Relaxed structures from a DFT study of N at the coincidence interface of Rh(111) with β-Si3N4(0001)

They can include metastable forms and reference structures, such as a clean host or a free molecule. Learned potentials proposed many of the starting structures, and made any amorphous part.

A slab (N97Rh125Si72), relaxed in r2SCAN with the first 67 atoms held:
294
Lattice="13.4368 0 0 -6.7184 11.6366 0 0 0 34" pbc="T T F"
N 11.208 1.063 15.329
N 2.041 1.396 15.323
N 6.912 1.42 15.329
N 4.489 4.951 15.323
N 0.187 5.293 15.323
N 8.804 5.268 15.328
N -2.246 8.872 15.328
N 6.876 9.137 15.328
N 2.033 9.157 15.329
Si 5.164 1.599 15.392
Si -1.199 2.487 15.392
Si 9.484 3.669 15.429
Si -1.53 5.523 15.445
Si 5.546 6.323 15.445
Si 2.751 7.554 15.392
Si 5.152 9.348 15.429
Si -1.201 10.26 15.429
Si -4.018 11.432 15.445
N -2.229 3.907 15.501
N 4.496 7.736 15.501
N -2.269 11.634 15.501
N 2.239 3.88 16.629
N 8.957 0.001 16.717
Si 1.521 2.249 16.732
N -0.155 2.424 16.71
N 4.697 2.535 16.71
Si 4.01 4.074 16.732
Si 1.185 5.317 16.732
N 2.175 6.682 16.71
N -4.48 7.759 16.713
Si 10.708 0.245 16.761
Si 7.87 1.396 16.761
N 9.006 2.753 16.848
Si 8.342 6.039 16.802
N 6.59 6.101 16.846
N -1.86 6.539 16.846
Si -2.683 8.087 16.802
Si 7.775 9.151 16.802
Si 1.574 9.999 16.761
N 4.597 10.22 16.848
N -0.169 10.304 16.848
N -4.733 10.638 16.846
Rh 6.217 4.757 18.527
Rh -0.51 6.887 18.527
Rh -5.709 11.633 18.527
Rh 10.272 2.327 18.563
Rh 8.904 4.658 18.646
Rh -1.767 9.263 18.646
Rh 3.595 9.336 18.563
Rh 6.298 9.356 18.646
Rh -0.433 11.614 18.563
Rh -0.466 2.344 18.696
Rh 4.921 2.306 18.696
Rh 2.261 6.99 18.696
Rh 3.647 0.03 18.823
Rh 8.957 0.001 18.842
Rh 11.728 0.05 18.779
Rh 7.529 2.376 18.779
Rh -1.799 4.586 18.823
Rh -3.114 6.835 18.813
Rh 4.869 7.025 18.823
Rh 7.474 7.038 18.813
Rh 0.896 9.214 18.779
Rh -4.362 9.404 18.813
Rh 2.267 2.317 18.878
Rh 0.871 4.637 18.878
Rh 3.578 4.686 18.878
N 4.478 -0.001 6.501
N 11.195 3.881 6.501
N 4.48 7.76 6.501
N 11.188 1.039 6.701
N 2.023 1.425 6.703
N 6.942 1.414 6.701
N 4.473 4.921 6.703
N 0.22 5.294 6.703
N 8.74 5.308 6.707
N -2.248 8.797 6.707
N 2.022 9.186 6.701
N 6.943 9.172 6.707
Si 5.36 1.446 6.943
Si 12.006 2.394 6.943
Si 9.504 3.922 6.95
Si 2.786 7.801 6.943
Si 2.787 0.04 6.951
Si -1.36 5.325 6.951
Si 5.29 6.274 6.951
Si 5.361 9.204 6.95
Si -1.43 10.15 6.95
N 8.957 0.001 8.095
Si 10.698 0.184 8.064
Si 7.929 1.417 8.064
Si 1.528 2.28 8.064
N 2.239 3.88 8.096
Si 3.98 4.064 8.064
Si 1.208 5.296 8.064
Si 8.245 6.16 8.071
N -4.48 7.759 8.103
Si -2.739 7.942 8.071
Si 7.929 9.175 8.071
Si 1.527 10.039 8.064
N 4.666 2.42 8.159
N -0.239 2.508 8.159
N 9.008 2.833 8.166
N -2.054 6.299 8.169
N 6.48 6.388 8.169
N 2.29 6.712 8.159
N 4.666 10.178 8.166
N -0.239 10.266 8.166
N -4.428 10.59 8.169
N 4.478 0.001 9.572
N 11.226 0.994 9.583
N 1.965 1.417 9.584
N 6.963 1.469 9.583
Si 5.214 1.614 9.627
Si -1.211 2.437 9.627
Si 9.432 3.71 9.636
N -2.241 3.88 9.572
N 4.508 4.874 9.584
N 0.243 5.348 9.584
N 8.683 5.297 9.59
Si -1.506 5.494 9.639
Si 5.509 6.316 9.639
Si 2.713 7.59 9.627
N 4.479 7.759 9.572
N -2.211 8.752 9.59
N 1.964 9.177 9.583
N 6.962 9.227 9.59
Si 5.214 9.372 9.636
Si -1.211 10.194 9.636
Si -4.005 11.467 9.639
N 8.957 0.001 11.034
Si 10.702 0.186 11.024
Si 7.925 1.42 11.024
Si 1.527 2.274 11.025
N 2.239 3.88 11.037
Si 3.985 4.066 11.025
Si 1.204 5.299 11.025
Si 8.246 6.154 11.033
N -4.48 7.759 11.044
Si -2.735 7.946 11.033
Si 7.923 9.177 11.033
Si 1.526 10.034 11.024
N -0.227 2.454 11.05
N 4.706 2.458 11.05
N 8.956 2.85 11.063
N -2.013 6.338 11.067
N 6.493 6.333 11.067
N 2.237 6.728 11.05
N -0.227 10.213 11.063
N 4.706 10.214 11.063
N -4.483 10.606 11.067
N 4.475 -0.001 12.518
N 11.214 1.024 12.472
N 1.995 1.408 12.472
N 6.943 1.444 12.472
Si 5.189 1.607 12.495
Si -1.205 2.462 12.495
Si 9.451 3.693 12.512
N -2.24 3.884 12.518
N 4.502 4.904 12.472
N 0.22 5.328 12.472
N 8.719 5.291 12.479
Si -1.53 5.494 12.52
Si 5.521 6.337 12.52
Si 2.732 7.572 12.495
N 4.481 7.757 12.518
N -2.224 8.787 12.479
N 1.996 9.172 12.472
N 6.939 9.199 12.48
Si 5.189 9.364 12.513
Si -1.205 10.22 12.513
Si -3.993 11.446 12.52
N 8.957 0.001 13.94
Si 10.706 0.185 13.911
Si 7.924 1.424 13.911
Si 1.523 2.269 13.908
N -0.227 2.453 13.924
N 4.707 2.458 13.924
N 2.239 3.88 13.927
Si 3.992 4.066 13.908
Si 1.202 5.305 13.908
Si 8.258 6.146 13.924
N 2.236 6.729 13.924
N -4.48 7.759 13.947
Si -2.733 7.96 13.924
Si 7.91 9.171 13.924
Si 1.524 10.032 13.911
N 8.962 2.843 13.956
N 6.509 6.32 13.964
N -2.009 6.358 13.964
N -0.225 10.221 13.956
N 4.697 10.213 13.956
N -4.502 10.6 13.964
Rh 6.285 1.525 20.849
Rh 11.618 1.542 20.85
Rh 2.25 8.553 20.844
Rh 0.89 1.523 20.923
Rh 4.948 3.883 20.921
Rh 0.875 6.214 20.922
Rh 8.922 6.184 20.914
Rh -3.104 8.507 20.913
Rh 4.917 8.552 20.95
Rh 7.618 8.568 20.913
Rh 3.631 1.538 20.979
Rh 8.952 1.558 20.959
Rh -0.479 3.834 20.979
Rh 2.239 3.87 21.032
Rh 7.599 3.889 20.965
Rh 10.286 3.85 20.953
Rh -1.789 6.18 20.964
Rh 3.565 6.246 20.979
Rh 6.254 6.201 20.966
Rh -0.454 8.506 20.964
Rh 0.89 10.847 20.958
Rh -4.467 10.871 20.964
Rh -1.767 10.854 20.953
Rh 3.592 10.856 20.961
Rh 6.293 10.862 20.966
Rh -0.44 0.769 23.135
Rh 2.244 0.771 23.148
Rh 4.943 0.769 23.142
Rh 7.613 0.77 23.124
Rh 10.306 0.762 23.124
Rh 6.267 3.101 23.136
Rh 8.948 3.094 23.143
Rh 11.637 3.08 23.146
Rh -0.444 5.416 23.144
Rh 4.917 5.425 23.142
Rh 10.295 5.418 23.128
Rh -1.788 7.734 23.149
Rh 0.892 7.744 23.134
Rh 3.574 7.765 23.141
Rh 6.267 7.77 23.124
Rh 8.958 7.75 23.094
Rh -3.122 10.07 23.133
Rh -0.452 10.065 23.143
Rh 2.234 10.075 23.131
Rh 4.941 10.084 23.145
Rh 0.886 3.096 23.167
Rh 3.587 3.087 23.167
Rh 2.245 5.428 23.165
Rh 7.589 5.436 23.15
Rh -5.805 10.087 23.156
Rh -0.462 2.317 25.313
Rh 2.242 2.317 25.335
Rh 4.939 2.314 25.313
Rh 7.619 2.32 25.332
Rh 10.285 2.322 25.313
Rh -1.806 4.644 25.331
Rh 0.894 4.641 25.336
Rh 3.583 4.645 25.334
Rh 6.276 4.643 25.331
Rh 8.954 4.646 25.283
Rh -3.143 6.959 25.31
Rh -0.438 6.974 25.317
Rh 2.242 6.982 25.304
Rh 4.922 6.98 25.317
Rh 7.616 6.972 25.309
Rh -4.471 9.289 25.301
Rh -1.79 9.294 25.32
Rh 0.9 9.301 25.317
Rh 3.585 9.308 25.298
Rh 6.274 9.3 25.319
Rh -5.827 11.631 25.323
Rh -3.128 11.623 25.323
Rh -0.442 11.626 25.304
Rh 2.24 11.624 25.308
Rh 4.924 11.634 25.324
Rh 0.902 1.54 27.474
Rh 3.581 1.535 27.478
Rh 6.263 1.526 27.481
Rh 8.955 1.476 27.461
Rh 11.649 1.533 27.481
Rh -0.437 3.868 27.491
Rh 2.24 3.865 27.489
Rh 4.911 3.869 27.486
Rh -1.733 6.229 27.454
Rh 0.911 6.2 27.471
Rh 3.571 6.204 27.477
Rh 6.214 6.228 27.452
Rh 8.957 6.267 27.543
Rh -3.129 8.533 27.469
Rh -0.44 8.53 27.475
Rh 2.243 8.527 27.466
Rh 4.92 8.534 27.472
Rh 7.61 8.533 27.47
Rh -1.793 10.849 27.474
Rh 0.896 10.839 27.469
Rh 3.586 10.843 27.469
Rh -4.482 10.857 27.459
Rh 6.274 10.853 27.476
Rh 7.552 3.834 27.557
Rh 10.363 3.836 27.556
N 8.958 4.647 28.511

A slab (N97Rh125Si72), relaxed in r2SCAN with the first 67 atoms held:
294
Lattice="13.4368 0 0 -6.7184 11.6366 0 0 0 34" pbc="T T F"
N 11.208 1.063 15.329
N 2.041 1.396 15.323
N 6.912 1.42 15.329
N 4.489 4.951 15.323
N 0.187 5.293 15.323
N 8.804 5.268 15.328
N -2.246 8.872 15.328
N 6.876 9.137 15.328
N 2.033 9.157 15.329
Si 5.164 1.599 15.392
Si -1.199 2.487 15.392
Si 9.484 3.669 15.429
Si -1.53 5.523 15.445
Si 5.546 6.323 15.445
Si 2.751 7.554 15.392
Si 5.152 9.348 15.429
Si -1.201 10.26 15.429
Si -4.018 11.432 15.445
N -2.229 3.907 15.501
N 4.496 7.736 15.501
N -2.269 11.634 15.501
N 2.239 3.88 16.629
N 8.957 0.001 16.717
Si 1.521 2.249 16.732
N -0.155 2.424 16.71
N 4.697 2.535 16.71
Si 4.01 4.074 16.732
Si 1.185 5.317 16.732
N 2.175 6.682 16.71
N -4.48 7.759 16.713
Si 10.708 0.245 16.761
Si 7.87 1.396 16.761
N 9.006 2.753 16.848
Si 8.342 6.039 16.802
N 6.59 6.101 16.846
N -1.86 6.539 16.846
Si -2.683 8.087 16.802
Si 7.775 9.151 16.802
Si 1.574 9.999 16.761
N 4.597 10.22 16.848
N -0.169 10.304 16.848
N -4.733 10.638 16.846
Rh 6.217 4.757 18.527
Rh -0.51 6.887 18.527
Rh -5.709 11.633 18.527
Rh 10.272 2.327 18.563
Rh 8.904 4.658 18.646
Rh -1.767 9.263 18.646
Rh 3.595 9.336 18.563
Rh 6.298 9.356 18.646
Rh -0.433 11.614 18.563
Rh -0.466 2.344 18.696
Rh 4.921 2.306 18.696
Rh 2.261 6.99 18.696
Rh 3.647 0.03 18.823
Rh 8.957 0.001 18.842
Rh 11.728 0.05 18.779
Rh 7.529 2.376 18.779
Rh -1.799 4.586 18.823
Rh -3.114 6.835 18.813
Rh 4.869 7.025 18.823
Rh 7.474 7.038 18.813
Rh 0.896 9.214 18.779
Rh -4.362 9.404 18.813
Rh 2.267 2.317 18.878
Rh 0.871 4.637 18.878
Rh 3.578 4.686 18.878
N 4.478 -0.001 6.501
N 11.195 3.881 6.501
N 4.48 7.76 6.501
N 11.188 1.039 6.701
N 2.023 1.425 6.703
N 6.942 1.414 6.701
N 4.473 4.921 6.703
N 0.22 5.294 6.703
N 8.74 5.308 6.707
N -2.248 8.797 6.707
N 2.022 9.186 6.701
N 6.943 9.172 6.707
Si 5.361 1.446 6.943
Si 12.006 2.394 6.943
Si 9.504 3.922 6.95
Si 2.786 7.801 6.943
Si 2.787 0.04 6.951
Si -1.36 5.325 6.951
Si 5.29 6.274 6.951
Si 5.361 9.204 6.95
Si -1.43 10.15 6.95
N 8.957 0.001 8.095
Si 10.698 0.184 8.064
Si 7.929 1.417 8.064
Si 1.528 2.28 8.064
N 2.239 3.88 8.096
Si 3.98 4.064 8.064
Si 1.209 5.296 8.064
Si 8.245 6.16 8.071
N -4.48 7.759 8.103
Si -2.739 7.942 8.071
Si 7.929 9.175 8.071
Si 1.527 10.039 8.064
N 4.666 2.42 8.159
N -0.239 2.508 8.159
N 9.008 2.833 8.166
N -2.054 6.299 8.169
N 6.48 6.388 8.169
N 2.29 6.712 8.159
N 4.666 10.178 8.166
N -0.239 10.266 8.166
N -4.428 10.59 8.169
N 4.478 0.001 9.572
N 11.226 0.994 9.583
N 1.965 1.417 9.584
N 6.963 1.47 9.583
Si 5.214 1.614 9.627
Si -1.211 2.437 9.627
Si 9.432 3.71 9.636
N -2.241 3.88 9.572
N 4.508 4.874 9.584
N 0.243 5.348 9.584
N 8.683 5.297 9.59
Si -1.506 5.494 9.639
Si 5.509 6.316 9.639
Si 2.714 7.59 9.627
N 4.479 7.759 9.572
N -2.211 8.752 9.59
N 1.964 9.177 9.583
N 6.962 9.227 9.59
Si 5.214 9.372 9.636
Si -1.211 10.194 9.636
Si -4.005 11.467 9.639
N 8.957 0.001 11.034
Si 10.702 0.186 11.024
Si 7.925 1.42 11.024
Si 1.527 2.274 11.025
N 2.239 3.88 11.037
Si 3.985 4.066 11.025
Si 1.204 5.299 11.025
Si 8.246 6.154 11.032
N -4.48 7.759 11.044
Si -2.735 7.946 11.033
Si 7.923 9.177 11.033
Si 1.526 10.034 11.024
N -0.227 2.454 11.05
N 4.706 2.458 11.05
N 8.956 2.849 11.063
N -2.013 6.338 11.067
N 6.493 6.333 11.067
N 2.237 6.728 11.05
N -0.227 10.213 11.063
N 4.706 10.214 11.063
N -4.483 10.606 11.067
N 4.475 -0.001 12.518
N 11.214 1.024 12.472
N 1.995 1.408 12.472
N 6.943 1.444 12.472
Si 5.189 1.607 12.495
Si -1.205 2.461 12.495
Si 9.451 3.693 12.512
N -2.24 3.884 12.518
N 4.502 4.904 12.472
N 0.22 5.328 12.472
N 8.719 5.291 12.479
Si -1.53 5.494 12.52
Si 5.521 6.337 12.52
Si 2.732 7.572 12.495
N 4.481 7.757 12.517
N -2.224 8.787 12.479
N 1.996 9.172 12.472
N 6.939 9.199 12.48
Si 5.189 9.364 12.512
Si -1.205 10.22 12.513
Si -3.993 11.446 12.52
N 8.957 0.001 13.94
Si 10.706 0.185 13.911
Si 7.924 1.424 13.911
Si 1.523 2.269 13.908
N -0.227 2.453 13.924
N 4.707 2.458 13.924
N 2.239 3.88 13.927
Si 3.992 4.066 13.908
Si 1.202 5.305 13.908
Si 8.258 6.146 13.924
N 2.236 6.729 13.924
N -4.48 7.759 13.947
Si -2.733 7.96 13.924
Si 7.91 9.171 13.924
Si 1.524 10.032 13.911
N 8.962 2.843 13.956
N 6.509 6.32 13.964
N -2.009 6.358 13.964
N -0.225 10.221 13.956
N 4.697 10.213 13.956
N -4.502 10.6 13.964
Rh 6.285 1.525 20.849
Rh 11.618 1.544 20.849
Rh 2.249 8.556 20.845
Rh 0.89 1.523 20.921
Rh 4.952 3.88 20.924
Rh 0.875 6.217 20.919
Rh 8.922 6.184 20.913
Rh -3.104 8.508 20.913
Rh 4.917 8.555 20.944
Rh 7.618 8.568 20.912
Rh 3.632 1.539 20.978
Rh 8.953 1.557 20.964
Rh -0.483 3.831 20.981
Rh 10.284 3.849 20.957
Rh 2.239 3.871 21.028
Rh 7.602 3.888 20.97
Rh -1.792 6.18 20.965
Rh 3.564 6.249 20.975
Rh 6.257 6.2 20.966
Rh -0.456 8.508 20.959
Rh -4.467 10.872 20.962
Rh -1.767 10.855 20.952
Rh 0.888 10.854 20.96
Rh 3.594 10.862 20.965
Rh 6.293 10.862 20.965
Rh -0.441 0.77 23.133
Rh 2.244 0.772 23.146
Rh 4.944 0.772 23.14
Rh 7.621 0.771 23.137
Rh 10.299 0.763 23.136
Rh 6.264 3.108 23.14
Rh -0.439 5.423 23.132
Rh 4.912 5.432 23.131
Rh 10.296 5.413 23.137
Rh 0.891 7.746 23.131
Rh 8.958 7.749 23.092
Rh 3.574 7.766 23.138
Rh 6.268 7.766 23.126
Rh -3.121 10.072 23.129
Rh -0.448 10.065 23.142
Rh 2.233 10.067 23.114
Rh 4.937 10.083 23.144
Rh 0.886 3.099 23.164
Rh 3.586 3.09 23.165
Rh 8.949 3.102 23.154
Rh 11.64 3.085 23.151
Rh 2.245 5.431 23.162
Rh 7.591 5.43 23.159
Rh -1.789 7.731 23.151
Rh -5.806 10.088 23.152
Rh -0.459 2.317 25.311
Rh 2.242 2.321 25.331
Rh 4.936 2.315 25.31
Rh 7.615 2.317 25.325
Rh 10.291 2.319 25.31
Rh -1.803 4.637 25.341
Rh 0.894 4.646 25.332
Rh 3.584 4.649 25.33
Rh 6.276 4.636 25.341
Rh 8.954 4.642 25.321
Rh -3.142 6.967 25.298
Rh -0.441 6.972 25.319
Rh 2.242 6.984 25.306
Rh 4.926 6.978 25.318
Rh 7.614 6.98 25.297
Rh -4.471 9.295 25.294
Rh -1.786 9.297 25.315
Rh 0.903 9.303 25.317
Rh 3.581 9.309 25.299
Rh 6.27 9.302 25.314
Rh -5.828 11.632 25.318
Rh -3.127 11.625 25.317
Rh -0.439 11.625 25.303
Rh 2.239 11.635 25.33
Rh 4.921 11.632 25.324
Rh 0.91 1.544 27.472
Rh 3.575 1.541 27.476
Rh 6.21 1.505 27.469
Rh 11.704 1.513 27.472
Rh -0.447 3.867 27.481
Rh 2.24 3.872 27.488
Rh 4.922 3.868 27.476
Rh -1.788 6.204 27.46
Rh 0.905 6.204 27.469
Rh 3.578 6.207 27.474
Rh 6.272 6.201 27.459
Rh 8.958 6.268 27.456
Rh -3.132 8.534 27.458
Rh -0.447 8.523 27.476
Rh 2.243 8.522 27.464
Rh 4.928 8.527 27.472
Rh 7.614 8.534 27.459
Rh -1.796 10.841 27.473
Rh 6.277 10.845 27.476
Rh -4.481 10.851 27.452
Rh 0.896 10.851 27.468
Rh 3.587 10.855 27.47
Rh 8.955 1.466 27.605
Rh 7.546 3.909 27.612
Rh 10.371 3.91 27.612
N 8.96 3.094 28.544

A slab (N97Rh125Si72), relaxed in r2SCAN with the first 67 atoms held:
294
Lattice="13.4368 0 0 -6.7184 11.6366 0 0 0 34" pbc="T T F"
N 11.208 1.063 15.329
N 2.041 1.396 15.323
N 6.912 1.42 15.329
N 4.489 4.951 15.323
N 0.187 5.293 15.323
N 8.804 5.268 15.328
N -2.246 8.872 15.328
N 6.876 9.137 15.328
N 2.033 9.157 15.329
Si 5.164 1.599 15.392
Si -1.199 2.487 15.392
Si 9.484 3.669 15.429
Si -1.53 5.523 15.445
Si 5.546 6.323 15.445
Si 2.751 7.554 15.392
Si 5.152 9.348 15.429
Si -1.201 10.26 15.429
Si -4.018 11.432 15.445
N -2.229 3.907 15.501
N 4.496 7.736 15.501
N -2.269 11.634 15.501
N 2.239 3.88 16.629
N 8.957 0.001 16.717
Si 1.521 2.249 16.732
N -0.155 2.424 16.71
N 4.697 2.535 16.71
Si 4.01 4.074 16.732
Si 1.185 5.317 16.732
N 2.175 6.682 16.71
N -4.48 7.759 16.713
Si 10.708 0.245 16.761
Si 7.87 1.396 16.761
N 9.006 2.753 16.848
Si 8.342 6.039 16.802
N 6.59 6.101 16.846
N -1.86 6.539 16.846
Si -2.683 8.087 16.802
Si 7.775 9.151 16.802
Si 1.574 9.999 16.761
N 4.597 10.22 16.848
N -0.169 10.304 16.848
N -4.733 10.638 16.846
Rh 6.217 4.757 18.527
Rh -0.51 6.887 18.527
Rh -5.709 11.633 18.527
Rh 10.272 2.327 18.563
Rh 8.904 4.658 18.646
Rh -1.767 9.263 18.646
Rh 3.595 9.336 18.563
Rh 6.298 9.356 18.646
Rh -0.433 11.614 18.563
Rh -0.466 2.344 18.696
Rh 4.921 2.306 18.696
Rh 2.261 6.99 18.696
Rh 3.647 0.03 18.823
Rh 8.957 0.001 18.842
Rh 11.728 0.05 18.779
Rh 7.529 2.376 18.779
Rh -1.799 4.586 18.823
Rh -3.114 6.835 18.813
Rh 4.869 7.025 18.823
Rh 7.474 7.038 18.813
Rh 0.896 9.214 18.779
Rh -4.362 9.404 18.813
Rh 2.267 2.317 18.878
Rh 0.871 4.637 18.878
Rh 3.578 4.686 18.878
N 8.136 2.59 5.803
N 7.45 1.831 6.434
N -2.312 11.529 6.449
Si 4.317 1.78 6.481
N 11.122 3.82 6.491
N 4.488 7.776 6.498
N 11.221 0.995 6.687
N 4.439 4.987 6.728
N 0.144 5.237 6.731
N 8.699 5.231 6.746
N -2.224 8.75 6.722
N 2.026 9.185 6.69
N 6.948 9.167 6.716
N 2.391 1.424 6.812
Si 9.323 3.732 6.795
Si 11.988 2.386 6.922
Si 2.794 7.8 6.935
Si 5.364 9.209 6.95
Si -1.449 10.138 6.936
Si -1.448 5.252 6.965
Si 5.321 6.301 6.957
Si -3.921 11.461 6.972
Si 10.731 0.167 8.057
Si 1.589 2.307 8.106
N -0.193 2.435 8.113
N 4.653 2.463 8.109
N 2.244 3.906 8.087
Si 3.998 4.112 8.095
Si 1.175 5.301 8.054
Si 8.273 6.115 8.079
N 2.261 6.719 8.144
N 8.959 7.73 8.113
Si -2.736 7.91 8.078
Si 7.894 9.101 8.107
Si 1.515 10.024 8.052
N -0.239 10.315 8.134
N 2.249 11.625 8.068
Si 8.064 1.448 8.193
N -2.077 6.269 8.189
N 6.495 6.4 8.19
N 4.669 10.166 8.176
N -4.527 10.554 8.23
N 9.076 2.824 8.268
N 6.952 1.458 9.542
Si 5.187 1.618 9.521
N -2.267 11.632 9.531
N 11.246 0.979 9.575
N 1.976 1.422 9.598
Si -1.174 2.414 9.611
N -2.183 3.865 9.589
N 4.513 4.895 9.604
N 0.255 5.349 9.59
N 8.709 5.293 9.617
Si -1.49 5.488 9.646
Si 5.516 6.33 9.648
Si 2.697 7.584 9.618
N 4.461 7.755 9.571
N -2.203 8.75 9.586
N 1.95 9.177 9.573
N 6.938 9.183 9.617
Si 5.197 9.357 9.65
Si -1.219 10.206 9.614
Si 9.487 3.727 9.657
Si -4.018 11.463 9.661
N 8.953 0.011 11.009
Si 10.704 0.186 11.022
Si 7.923 1.436 11.022
Si 1.536 2.277 11.042
N -0.213 2.437 11.05
N 4.724 2.444 11.006
N 2.251 3.877 11.038
Si 4.002 4.053 11.025
Si 1.213 5.297 11.028
Si 8.254 6.152 11.041
N 2.232 6.732 11.049
Si -2.726 7.944 11.032
Si 7.917 9.164 11.048
Si 1.517 10.04 11.016
N -0.235 10.227 11.047
N 8.966 2.853 11.077
N -2.003 6.338 11.071
N 6.499 6.338 11.076
N -4.473 7.76 11.052
N 4.695 10.211 11.07
N -4.499 10.605 11.08
N 11.215 1.023 12.468
N 2.004 1.409 12.481
N 6.942 1.446 12.461
Si 5.186 1.607 12.467
Si -1.203 2.461 12.491
Si 9.452 3.693 12.523
N -2.237 3.883 12.522
N 4.51 4.895 12.473
N 0.225 5.319 12.473
N 8.723 5.292 12.49
Si -1.526 5.493 12.522
Si 5.523 6.334 12.523
Si 2.729 7.574 12.492
N 4.479 7.754 12.518
N -2.219 8.787 12.479
N 1.991 9.177 12.463
N 6.934 9.197 12.49
Si 5.185 9.361 12.519
Si -1.206 10.222 12.505
Si -3.993 11.444 12.528
N -2.246 11.634 12.505
N 8.956 0.002 13.931
Si 10.705 0.186 13.91
Si 7.921 1.424 13.908
Si 1.524 2.271 13.912
N -0.226 2.451 13.922
N 4.71 2.452 13.912
N 2.242 3.88 13.928
Si 3.996 4.061 13.908
Si 1.204 5.305 13.909
Si 8.258 6.148 13.928
N 2.234 6.732 13.922
N -4.478 7.76 13.95
Si -2.731 7.96 13.923
Si 7.911 9.17 13.929
Si 1.522 10.032 13.909
N 8.96 2.841 13.961
N 6.509 6.321 13.967
N -2.005 6.359 13.964
N -0.226 10.224 13.951
N 4.694 10.213 13.958
N -4.501 10.598 13.968
Rh 11.618 1.544 20.85
Rh 2.249 8.556 20.85
Rh 0.89 1.524 20.923
Rh 6.286 1.527 20.851
Rh 4.947 3.885 20.922
Rh 0.877 6.217 20.922
Rh 8.921 6.185 20.914
Rh -3.104 8.508 20.913
Rh 4.916 8.554 20.949
Rh 7.617 8.569 20.913
Rh 3.631 1.54 20.979
Rh 8.952 1.556 20.959
Rh -0.479 3.837 20.98
Rh 2.238 3.872 21.032
Rh 7.598 3.891 20.963
Rh 10.287 3.852 20.952
Rh -1.786 6.184 20.963
Rh 3.565 6.249 20.98
Rh 6.25 6.205 20.964
Rh -0.454 8.508 20.964
Rh 0.889 10.849 20.958
Rh -4.467 10.873 20.963
Rh -1.767 10.855 20.953
Rh 3.593 10.857 20.961
Rh 6.292 10.863 20.966
Rh -0.441 0.771 23.134
Rh 2.244 0.773 23.149
Rh 4.942 0.772 23.141
Rh 7.616 0.775 23.129
Rh 10.303 0.767 23.128
Rh 6.266 3.104 23.134
Rh 8.947 3.104 23.144
Rh 11.637 3.083 23.143
Rh -0.449 5.42 23.149
Rh 4.921 5.428 23.149
Rh 10.289 5.416 23.131
Rh 0.89 7.746 23.134
Rh 3.574 7.767 23.141
Rh 6.268 7.768 23.129
Rh 8.957 7.752 23.093
Rh -3.122 10.074 23.132
Rh -0.45 10.068 23.144
Rh 2.234 10.079 23.13
Rh 4.938 10.086 23.145
Rh 0.886 3.099 23.166
Rh 3.585 3.09 23.167
Rh 2.244 5.433 23.165
Rh 7.595 5.434 23.152
Rh -1.791 7.733 23.152
Rh -5.806 10.091 23.155
Rh -0.458 2.318 25.312
Rh 2.241 2.321 25.339
Rh 4.934 2.316 25.312
Rh 7.611 2.316 25.324
Rh 10.294 2.318 25.305
Rh -1.798 4.643 25.324
Rh 0.894 4.646 25.338
Rh 3.58 4.65 25.337
Rh 6.268 4.643 25.323
Rh 8.953 4.648 25.319
Rh -3.144 6.972 25.299
Rh -0.443 6.977 25.324
Rh 2.241 6.987 25.311
Rh 4.925 6.983 25.324
Rh 7.614 6.986 25.298
Rh -4.472 9.298 25.3
Rh -1.789 9.3 25.321
Rh 0.9 9.304 25.324
Rh 3.584 9.31 25.304
Rh 6.272 9.305 25.321
Rh -5.828 11.635 25.324
Rh -3.129 11.627 25.325
Rh -0.444 11.628 25.304
Rh 2.239 11.63 25.312
Rh 4.924 11.635 25.324
Rh 0.895 1.548 27.476
Rh 3.587 1.544 27.48
Rh 6.271 1.544 27.472
Rh 8.954 1.545 27.471
Rh 11.64 1.551 27.472
Rh -0.455 3.874 27.481
Rh 2.239 3.876 27.493
Rh 4.926 3.875 27.476
Rh 7.612 3.878 27.478
Rh 10.298 3.877 27.476
Rh -1.791 6.205 27.461
Rh 0.896 6.205 27.474
Rh 3.584 6.209 27.48
Rh 6.272 6.202 27.461
Rh 8.956 6.206 27.461
Rh -3.139 8.528 27.462
Rh -0.449 8.528 27.479
Rh 2.243 8.533 27.471
Rh 4.927 8.532 27.476
Rh 7.617 8.529 27.463
Rh -4.483 10.858 27.462
Rh -1.791 10.856 27.476
Rh 0.899 10.858 27.471
Rh 3.581 10.862 27.472
Rh 6.271 10.859 27.478
